Relaxed surfaces of Mo2SiBe3 (P4332)

Miller indices refer to the conventional cell with roughly a = 6.4 Å. A slab's termination, or an adsorbate's site, needn't be the most stable one. Unless it was free, the lattice is the bulk crystal's, which may come from another functional.

A (111) slab (36 Be, 24 Mo and 12 Si atoms), relaxed in r2SCAN with the first 24 atoms held:
72
Lattice="9.0431 0 0 4.5216 7.8316 0 0 0 24.3381" pbc="T T F"
Be 5.689 0.589 11.042
Si 3.391 0.653 11.042
Be 2.187 2.611 11.042
Si 6.782 2.611 11.042
Be 10.137 4.547 10.982
Si 3.391 4.568 11.042
Be 5.689 4.632 11.042
Be 7.913 4.611 10.982
Be 9.08 6.505 10.982
Be 7.913 0.61 11.102
Be 1.094 0.674 11.102
Be 4.558 6.548 11.102
Mo 4.522 2.611 12.419
Mo 9.037 2.614 12.429
Mo 6.788 6.53 12.429
Mo 11.304 6.52 12.429
Be 6.745 1.241 12.888
Be 2.224 1.369 12.888
Be 4.595 5.221 12.888
Si 9.043 5.221 12.888
Mo 6.788 3.913 13.347
Mo 11.304 3.922 13.347
Mo 9.037 7.828 13.347
Mo 0 0 13.356
Si 7.932 3.241 7.329
Si 11.314 5.249 7.329
Si 7.884 7.174 7.329
Be 9.071 1.335 7.383
Be 5.664 7.14 7.383
Be 12.395 7.188 7.383
Be 4.54 1.329 7.516
Be 3.402 3.236 7.516
Be 10.176 3.217 7.458
Be 5.623 3.267 7.516
Be 6.741 5.241 7.458
Be 10.212 7.205 7.458
Mo 2.259 1.326 8.697
Mo 6.765 1.293 8.697
Mo 4.541 5.213 8.697
Mo 9.043 5.221 8.729
Si 0 0 9.171
Be 11.263 3.885 9.202
Be 6.776 3.966 9.202
Be 9.09 7.812 9.202
Mo 4.522 2.611 9.685
Mo 9.039 2.614 9.695
Mo 6.787 6.528 9.695
Mo 11.303 6.521 9.695
Si 2.264 0.005 14.746
Be 6.706 0.002 14.744
Be 5.611 1.94 14.723
Be 1.171 2.023 14.744
Be 3.396 2.002 14.723
Si 7.907 1.958 14.746
Be 4.557 3.89 14.723
Be 5.688 5.806 14.744
Si 3.394 5.868 14.746
Be 9.08 3.943 14.803
Be 7.917 5.828 14.803
Be 10.132 5.892 14.803
Mo 0 0 16.111
Mo 6.788 3.921 16.107
Mo 11.296 3.918 16.107
Mo 9.045 7.824 16.107
Be 9.078 2.631 16.706
Be 6.783 6.486 16.706
Be 11.268 6.546 16.706
Si 4.522 2.611 16.818
Mo 2.233 1.3 16.88
Mo 6.8 1.284 16.88
Mo 4.531 5.247 16.88
Mo 9.043 5.221 16.91

A (110) slab (36 Be, 24 Mo and 12 Si atoms), relaxed in r2SCAN:
72
Lattice="6.3944 0 0 0 9.0431 0 0 0 28.1447" pbc="T T F"
Si 0.973 2.226 7.356
Be 0.993 6.825 7.48
Si 5.565 5.671 8.257
Be 5.622 1.133 8.439
Be 5.618 3.342 8.435
Be 5.655 7.942 8.446
Mo 1.537 4.52 8.505
Mo 3.17 6.761 8.52
Mo 1.549 9.024 8.536
Mo 3.176 2.264 8.576
Be 3.951 4.505 9.416
Be 4.032 9.007 9.449
Be 0.741 2.29 9.604
Be 0.796 6.792 9.553
Mo 4.771 2.277 10.648
Be 2.339 3.426 10.642
Be 2.39 5.649 10.608
Mo 4.772 6.767 10.645
Be 2.446 7.872 10.646
Si 2.399 1.129 10.679
Mo 6.392 4.533 10.666
Mo 6.394 9.031 10.674
Be 0.804 2.332 11.814
Si 3.99 4.523 11.792
Si 0.79 6.78 11.82
Be 3.991 8.963 11.79
Mo 1.593 -0.001 12.946
Si 5.578 1.135 12.927
Mo 3.176 2.262 12.942
Mo 1.608 4.523 12.939
Be 5.64 3.432 12.975
Be 5.582 5.65 13.009
Mo 3.171 6.78 12.957
Be 5.523 7.873 12.967
Be 0.835 2.298 14.043
Be 3.932 9.007 14.029
Be 4.032 4.484 14.101
Be 0.735 6.818 14.116
Be 2.385 1.132 15.135
Mo 6.368 0.002 15.188
Mo 4.806 2.26 15.205
Be 2.443 3.351 15.169
Mo 6.373 4.52 15.202
Si 2.381 5.648 15.218
Mo 4.791 6.783 15.199
Be 2.325 7.953 15.178
Si 3.987 0.003 16.325
Be 4.001 4.45 16.33
Si 0.793 2.259 16.352
Be 0.794 6.862 16.354
Mo 1.575 0.015 17.499
Be 5.587 1.134 17.536
Mo 3.195 2.25 17.479
Be 5.537 3.357 17.503
Mo 1.573 4.505 17.497
Si 5.596 5.653 17.465
Mo 3.196 6.794 17.47
Be 5.643 7.954 17.498
Be 3.938 4.492 18.54
Be 3.993 9.033 18.591
Be 0.754 2.277 18.728
Be 0.835 6.818 18.696
Mo 6.368 0.021 19.624
Mo 4.734 2.263 19.639
Mo 6.373 4.519 19.569
Mo 4.747 6.802 19.608
Be 2.421 3.44 19.709
Be 2.425 5.649 19.705
Be 2.458 7.883 19.698
Si 2.368 1.111 19.887
Be 4.19 9 20.665
Si 4.17 4.556 20.789

A (211) slab (48 Be, 32 Mo and 16 Si atoms), relaxed in r2SCAN with the first 38 atoms held:
96
Lattice="9.0431 0 0 0 11.0755 0 0 0 24.9795" pbc="T T F"
Be 1.167 1.324 10.553
Be 3.391 1.324 10.617
Be 5.615 1.384 10.638
Si 7.913 1.384 10.574
Si 2.261 3.23 11.227
Be 6.709 3.23 11.227
Mo 2.261 7.391 11.227
Mo 6.788 7.381 11.224
Si 0 8.768 11.227
Be 4.595 8.768 11.227
Mo 2.261 10.146 11.227
Mo 6.788 10.155 11.23
Be 3.391 5.136 11.837
Be 5.615 5.076 11.816
Be 1.167 5.136 11.901
Si 7.913 5.076 11.88
Be 2.224 1.324 12.511
Mo 0 2.771 12.526
Mo 4.516 2.771 12.536
Be 4.558 6.922 12.469
Mo 4.522 11.073 12.539
Mo 9.037 11.073 12.529
Be 6.745 1.445 12.554
Be 0.037 6.922 12.596
Be 5.689 8.708 13.164
Be 7.913 8.708 13.227
Be 1.094 8.768 13.249
Si 3.391 8.768 13.185
Mo 2.266 3.69 13.834
Mo 6.782 3.699 13.838
Be 0.074 5.076 13.838
Si 4.522 5.076 13.838
Mo 2.266 6.463 13.841
Mo 6.782 6.454 13.838
Be 2.187 10.614 13.838
Si 6.782 10.614 13.838
Be 1.094 1.384 14.426
Be 7.913 1.445 14.448
Be 2.211 8.858 7.297
Be 6.769 8.911 7.325
Mo 9.031 7.557 7.436
Be 0.004 3.227 7.512
Mo 4.51 7.387 7.505
Mo 4.534 10.07 7.495
Mo 9.037 10.082 7.456
Si 3.409 5.028 7.844
Be 1.077 5.03 8.015
Be 5.647 4.982 7.985
Be 7.939 4.978 7.987
Si 4.522 1.437 8.441
Si 6.792 6.903 8.429
Be 0.04 1.35 8.526
Be 2.192 6.918 8.547
Mo 2.275 11.074 8.646
Mo 6.772 11.071 8.644
Mo 2.2 2.818 8.713
Mo 6.839 2.807 8.742
Be 1.108 8.785 9.236
Si 3.369 8.776 9.279
Be 5.689 8.82 9.302
Be 7.896 8.829 9.26
Mo 4.53 3.676 9.863
Mo 9.037 3.686 9.931
Be 6.754 5.057 9.874
Be 2.245 5.16 9.899
Mo 0.01 6.485 9.879
Mo 4.517 6.49 9.906
Be 0.038 10.624 9.863
Be 4.554 10.637 9.96
Si 3.41 1.413 14.487
Be 5.675 1.469 14.502
Be 0.034 3.222 15.109
Be 6.773 8.705 15.094
Be 2.219 8.785 15.124
Mo 4.514 10.19 15.095
Mo 9.037 7.328 15.193
Mo 4.526 7.357 15.178
Mo 0.008 10.187 15.152
Be 4.564 3.261 15.275
Be 1.195 5.083 15.733
Be 3.347 5.054 15.824
Be 5.661 5.117 15.826
Si 7.902 5.087 15.911
Mo 2.231 2.707 16.276
Mo 6.835 2.757 16.275
Be 6.727 6.99 16.327
Mo 2.304 11.049 16.302
Mo 6.715 11.068 16.342
Be 4.578 1.444 16.472
Si 2.283 6.907 16.469
Si 0.002 1.393 16.555
Be 5.625 8.844 16.932
Be 1.143 8.865 16.963
Be 3.379 8.872 16.956
Si 7.9 8.857 17.065
Be 4.5 10.671 17.478

A (221) slab (60 Be, 40 Mo and 20 Si atoms), relaxed in r2SCAN with the first 44 atoms held:
120
Lattice="9.0431 0 0 4.5216 13.5647 0 0 0 25.22" pbc="T T F"
Mo 4.516 12.815 10.738
Mo 9.043 12.809 10.73
Be 7.913 6.807 10.933
Be 10.137 6.745 10.951
Si 3.391 6.782 11.003
Be 5.689 6.844 10.985
Mo 6.788 0.75 11.268
Mo 2.261 0.759 11.265
Be 2.187 4.898 11.536
Si 6.782 4.898 11.536
Be 6.745 11.742 11.518
Be 11.267 11.619 11.553
Mo 6.788 9.047 11.803
Mo 11.304 9.037 11.806
Si 3.391 3.014 12.068
Be 5.689 2.953 12.086
Be 7.913 2.99 12.138
Be 1.094 3.051 12.121
Mo 9.037 10.547 12.334
Mo 4.522 10.552 12.342
Be 4.558 1.094 12.549
Be 4.595 7.913 12.601
Si 9.043 7.913 12.601
Be 9.08 1.167 12.653
Mo 4.522 5.273 12.861
Mo 9.037 5.279 12.869
Be 7.913 12.836 13.065
Be 10.137 12.774 13.082
Si 12.434 12.811 13.134
Be 5.689 12.872 13.117
Mo 6.788 6.779 13.399
Mo 11.304 6.788 13.397
Be 2.224 4.206 13.65
Be 6.745 4.083 13.684
Si 6.782 10.927 13.667
Be 11.23 10.927 13.667
Mo 2.266 1.511 13.935
Mo 6.782 1.502 13.938
Si 3.391 9.043 14.2
Be 5.689 8.982 14.217
Be 7.913 9.019 14.269
Be 10.137 9.08 14.252
Mo 4.516 3.011 14.465
Mo 9.043 3.016 14.473
Be 6.731 12.899 7.376
Mo 11.259 10.496 7.748
Mo 6.791 10.571 7.744
Si 7.953 4.547 7.801
Be 10.171 4.496 7.964
Be 3.42 4.55 8.009
Be 5.631 4.563 7.968
Si 4.525 9.313 8.147
Mo 4.581 11.957 8.221
Mo 8.98 11.973 8.208
Be 9.059 9.35 8.263
Be 9.06 2.715 8.374
Be 4.559 2.747 8.501
Si 3.396 0.78 8.734
Mo 4.518 6.78 8.736
Mo 9.032 6.816 8.691
Be 1.078 0.699 8.773
Be 7.912 0.803 8.829
Be 5.69 0.86 8.905
Mo 6.784 8.272 9.168
Mo 11.289 8.317 9.159
Be 2.21 5.652 9.337
Si 11.308 12.471 9.27
Be 6.789 5.712 9.355
Be 6.713 12.443 9.459
Mo 2.268 3.021 9.606
Mo 6.774 2.997 9.63
Be 5.613 10.542 9.988
Si 7.909 10.514 9.97
Be 10.207 10.493 9.963
Be 12.437 10.512 9.978
Mo 4.54 4.565 10.224
Mo 9.042 4.57 10.246
Si 9.056 1.895 10.434
Be 9.078 8.624 10.434
Be 4.572 1.874 10.468
Be 4.558 8.7 10.504
Be 9.094 0.383 14.736
Be 4.558 7.134 14.716
Si 4.532 0.367 14.777
Be 9.08 7.208 14.798
Mo 4.531 11.276 14.981
Mo 9.035 11.27 14.962
Be 3.399 5.303 15.218
Be 5.619 5.28 15.216
Si 7.909 5.305 15.227
Be 10.206 5.318 15.239
Mo 6.777 12.83 15.572
Mo 11.313 12.833 15.588
Be 6.714 3.381 15.746
Be 11.259 10.256 15.738
Be 6.787 10.155 15.768
Si 2.258 3.352 15.931
Mo 6.787 7.546 16.09
Mo 11.306 7.47 16.093
Be 1.168 1.4 16.291
Be 3.386 1.462 16.38
Be 5.598 1.566 16.43
Si 7.921 1.488 16.467
Mo 4.53 9.114 16.56
Mo 9.054 9.073 16.56
Be 4.557 13.077 16.697
Be 9.055 6.456 16.932
Be 9.071 13.115 16.859
Mo 4.577 3.867 16.986
Mo 8.966 3.852 17.015
Si 4.551 6.469 17.007
Be 5.644 11.244 17.245
Be 12.432 11.272 17.229
Be 10.189 11.31 17.266
Si 7.935 11.312 17.441
Mo 6.81 5.242 17.471
Mo 2.229 5.301 17.467
Be 6.771 9.363 17.701
Be 6.725 2.92 17.835
Si 11.306 9.362 17.81

A (311) slab (72 Be, 48 Mo and 24 Si atoms), relaxed in r2SCAN with the first 52 atoms held:
144
Lattice="9.0431 0 0 4.5216 14.9963 0 0 0 26.148" pbc="T T F"
Si 2.261 2.045 11.146
Be 6.709 2.045 11.146
Be 9.08 9.554 11.083
Be 4.558 9.532 11.209
Mo 2.261 6.142 11.87
Mo 6.788 6.133 11.865
Mo 4.516 13.631 11.865
Mo 9.043 13.63 11.875
Be 5.615 3.76 12.047
Be 6.745 0.056 12.141
Si 7.913 3.749 12.11
Be 1.167 3.805 12.141
Be 3.391 3.816 12.079
Be 4.595 7.498 12.11
Si 9.043 7.498 12.11
Be 3.391 11.181 12.141
Si 7.913 11.247 12.11
Be 10.21 11.192 12.079
Be 6.745 14.941 12.079
Be 5.615 11.236 12.173
Mo 9.043 1.367 12.345
Mo 11.304 8.855 12.35
Mo 4.516 1.365 12.355
Mo 6.788 8.863 12.355
Be 4.558 5.464 13.011
Be 9.08 5.442 13.137
Be 6.709 12.951 13.074
Si 11.304 12.951 13.074
Mo 2.266 2.043 13.793
Mo 6.782 2.052 13.798
Mo 4.522 9.54 13.803
Mo 9.037 9.541 13.793
Si 4.522 3.408 14.038
Be 9.117 3.408 14.038
Be 5.689 7.102 14.007
Si 3.391 7.157 14.038
Be 11.267 10.851 14.007
Be 5.615 14.667 13.975
Si 7.913 14.655 14.038
Be 12.434 14.722 14.007
Be 7.913 7.091 14.069
Be 10.137 7.146 14.101
Be 6.745 10.962 14.069
Be 10.21 14.711 14.069
Mo 2.266 4.773 14.283
Mo 6.782 4.765 14.278
Mo 4.516 12.271 14.283
Mo 9.043 12.273 14.273
Be 9.08 1.374 14.939
Si 6.782 8.861 15.002
Be 11.23 8.861 15.002
Be 4.558 1.352 15.065
Be 9.049 2.655 7.512
Be 6.713 10.134 7.47
Si 4.528 0.715 8.135
Si 3.408 4.386 8.137
Si 7.932 11.915 8.078
Be 9.101 0.666 8.21
Mo 4.495 6.777 8.205
Mo 9.051 6.896 8.158
Be 6.774 8.212 8.234
Be 11.22 8.25 8.249
Be 5.639 11.882 8.191
Be 12.386 11.891 8.242
Mo 6.837 14.309 8.179
Mo 11.265 14.322 8.192
Be 5.646 4.32 8.272
Be 7.939 4.318 8.264
Be 10.12 4.365 8.304
Be 10.235 11.841 8.337
Mo 2.211 2.074 8.603
Mo 6.835 2.063 8.624
Mo 4.59 9.545 8.622
Mo 8.981 9.558 8.593
Si 6.794 6.13 9.039
Be 4.557 13.636 9.052
Be 2.195 6.136 9.16
Be 9.065 13.642 9.229
Mo 4.525 2.72 9.911
Mo 11.295 10.224 9.918
Mo 9.037 2.706 9.974
Mo 6.785 10.204 9.968
Be 1.155 0.28 10.136
Be 6.754 4.069 10.137
Be 10.14 7.861 10.13
Be 3.416 0.298 10.194
Be 5.599 0.345 10.227
Si 7.931 0.331 10.165
Be 2.247 4.17 10.185
Si 3.371 7.857 10.171
Be 5.689 7.879 10.206
Be 7.902 7.889 10.156
Si 4.512 11.613 10.155
Be 9.082 11.604 10.16
Mo 4.51 5.496 10.416
Mo 9.056 5.5 10.392
Mo 6.791 12.984 10.381
Mo 11.288 12.985 10.379
Mo 9.039 5.412 15.735
Mo 4.526 5.406 15.757
Mo 6.794 12.912 15.756
Mo 11.289 12.921 15.757
Be 1.171 3.017 15.936
Be 10.122 10.569 15.923
Be 3.38 3.002 15.992
Be 5.623 3.054 16.029
Si 7.897 3.065 15.981
Be 6.765 6.737 15.968
Be 2.231 6.834 16.006
Si 3.41 10.582 15.976
Be 5.678 10.624 16.009
Be 7.938 10.61 15.957
Si 4.526 14.293 15.997
Be 9.082 14.296 15.998
Mo 2.264 0.682 16.22
Mo 6.784 0.7 16.169
Mo 4.514 8.201 16.176
Mo 9.048 8.191 16.239
Be 9.066 12.274 16.927
Be 6.712 4.779 17.012
Si 2.264 4.762 17.101
Be 4.559 12.263 17.091
Mo 8.99 1.363 17.549
Mo 11.354 8.848 17.508
Mo 4.57 1.346 17.591
Mo 6.733 8.838 17.551
Be 2.249 2.604 17.853
Be 6.72 2.748 17.94
Mo 9.043 4.148 17.942
Be 5.594 6.54 17.856
Be 3.414 6.584 17.891
Be 10.173 6.599 17.879
Be 4.587 10.241 17.936
Be 5.676 14 17.899
Be 10.232 14.011 17.864
Mo 4.486 4.046 17.973
Si 7.932 6.524 18.015
Si 9.046 10.197 18.021
Mo 11.274 11.536 17.973
Mo 6.838 11.602 17.967
Si 7.883 14.033 18.017
Be 12.402 13.972 17.952
Be 4.53 8.249 18.639
Si 6.803 0.737 18.823

A (331) slab (84 Be, 56 Mo and 28 Si atoms), relaxed in r2SCAN with the first 68 atoms held:
168
Lattice="9.0431 0 0 4.5216 19.709 0 0 0 26.2681" pbc="T T F"
Mo 2.261 1.561 11.112
Mo 6.788 1.552 11.116
Mo 4.522 11.413 11.123
Mo 9.037 11.407 11.116
Be 10.137 13.702 11.619
Be 5.689 13.804 11.643
Be 7.913 13.761 11.595
Be 6.745 18.731 11.643
Be 5.689 3.831 11.691
Be 1.094 3.932 11.715
Si 3.391 3.89 11.667
Be 7.913 3.873 11.739
Be 4.595 8.817 11.667
Si 9.043 8.817 11.667
Si 3.391 13.744 11.667
Be 11.267 18.613 11.691
Mo 4.522 6.221 12.211
Mo 9.037 6.228 12.218
Mo 6.788 16.082 12.218
Mo 11.304 16.073 12.222
Be 4.558 2.032 12.353
Be 9.08 2.117 12.448
Si 6.782 11.929 12.401
Be 11.23 11.929 12.401
Mo 2.261 7.785 12.579
Mo 6.788 7.776 12.583
Mo 4.522 17.637 12.59
Mo 9.037 17.63 12.583
Be 5.615 0.217 13.086
Be 1.167 0.318 13.11
Be 3.391 0.276 13.062
Si 7.913 0.259 13.134
Be 2.224 5.246 13.11
Si 3.391 10.114 13.134
Be 4.595 15.041 13.134
Si 9.043 15.041 13.134
Be 6.745 5.127 13.158
Be 5.689 10.055 13.158
Be 7.913 10.097 13.206
Be 10.137 10.156 13.182
Mo 2.266 2.597 13.685
Mo 6.782 2.588 13.689
Mo 4.522 12.445 13.678
Mo 9.037 12.452 13.685
Be 4.558 8.256 13.82
Be 9.08 8.341 13.915
Si 6.782 18.153 13.868
Be 11.23 18.153 13.868
Mo 4.516 4.145 14.05
Mo 6.788 14 14.05
Mo 11.304 14.009 14.046
Mo 9.043 4.152 14.057
Be 3.391 6.5 14.529
Si 4.522 1.556 14.601
Be 9.117 1.556 14.601
Be 5.615 6.441 14.553
Si 7.913 6.483 14.601
Be 10.21 6.542 14.577
Be 6.745 11.351 14.625
Be 11.267 11.47 14.577
Be 5.689 16.279 14.625
Si 12.434 16.338 14.601
Be 10.137 16.38 14.649
Be 7.913 16.321 14.673
Mo 4.522 18.669 15.145
Mo 2.266 8.821 15.152
Mo 6.782 8.812 15.156
Mo 9.037 18.676 15.152
Be 6.701 19.447 7.393
Mo 11.27 17.081 8.022
Mo 6.811 17.169 8.004
Si 11.309 13.018 8.108
Be 4.58 3.27 8.228
Mo 4.568 18.584 8.34
Mo 8.953 18.596 8.304
Si 3.388 1.32 8.56
Si 4.57 15.976 8.58
Be 1.067 1.152 8.674
Be 7.903 1.285 8.702
Be 5.701 1.403 8.724
Si 7.92 11.127 8.707
Be 9.04 16.012 8.673
Be 10.167 11.15 8.84
Be 2.214 5.942 8.862
Be 3.404 11.202 8.878
Be 5.647 11.171 8.914
Mo 9.071 13.471 9.324
Si 11.285 19.194 9.336
Mo 6.733 3.55 9.417
Mo 2.338 3.617 9.365
Mo 4.472 13.458 9.373
Be 9.066 9.395 9.488
Be 6.722 19.188 9.519
Be 4.543 9.447 9.612
Mo 11.299 15.083 9.63
Mo 4.45 5.131 9.735
Mo 6.784 15.044 9.668
Mo 9.094 5.187 9.803
Si 9.067 2.631 10.045
Si 3.397 7.526 10.065
Be 10.127 7.476 10.101
Be 6.789 12.509 10.123
Be 4.58 2.538 10.23
Be 5.688 7.629 10.228
Be 7.916 7.565 10.159
Si 7.91 17.34 10.247
Be 10.202 17.327 10.235
Be 11.249 12.357 10.259
Be 12.44 17.347 10.254
Be 5.618 17.367 10.25
Mo 9.033 0 10.74
Mo 2.265 9.817 10.698
Mo 6.773 9.827 10.706
Mo 9.038 19.706 10.728
Si 6.771 5.729 10.792
Be 9.079 15.499 10.884
Be 2.19 5.739 10.98
Be 4.559 15.592 10.958
Be 6.714 4.632 15.287
Be 4.553 14.494 15.304
Be 9.074 14.579 15.376
Si 2.253 4.643 15.484
Mo 4.514 10.378 15.527
Mo 9.038 10.379 15.538
Mo 6.78 0.535 15.591
Mo 2.257 0.55 15.551
Be 1.164 2.746 16.049
Be 9.102 7.837 16.038
Be 3.389 12.75 16.023
Be 5.611 12.718 16.016
Si 7.905 12.745 16.031
Be 10.205 12.771 16.037
Be 6.784 17.635 16.049
Be 3.395 2.807 16.117
Be 11.264 17.637 16.144
Si 7.92 2.839 16.201
Be 5.607 2.895 16.165
Si 4.547 7.744 16.228
Mo 4.576 5.189 16.467
Mo 8.976 5.238 16.532
Mo 11.29 14.999 16.603
Mo 6.778 15.08 16.621
Be 9.094 0.918 16.662
Be 4.529 0.977 16.783
Be 6.719 10.904 16.752
Mo 2.212 6.828 16.854
Mo 6.859 6.758 16.901
Si 11.29 10.89 16.929
Mo 4.575 16.628 16.881
Mo 9.018 16.594 16.91
Be 12.443 18.911 17.334
Be 6.738 4.428 17.403
Be 5.611 18.838 17.42
Be 10.194 18.96 17.378
Be 10.222 8.975 17.548
Be 3.386 9.092 17.567
Be 5.592 9.229 17.598
Be 9.073 14.09 17.605
Si 7.965 18.917 17.598
Si 7.909 9.061 17.711
Si 4.5 14.133 17.701
Mo 4.573 11.513 17.927
Be 9.101 7.104 18.037
Mo 8.974 11.496 17.957
Be 6.752 17.043 18.057
Mo 6.796 12.946 18.256
Mo 11.25 12.99 18.266
Be 6.712 10.66 18.869
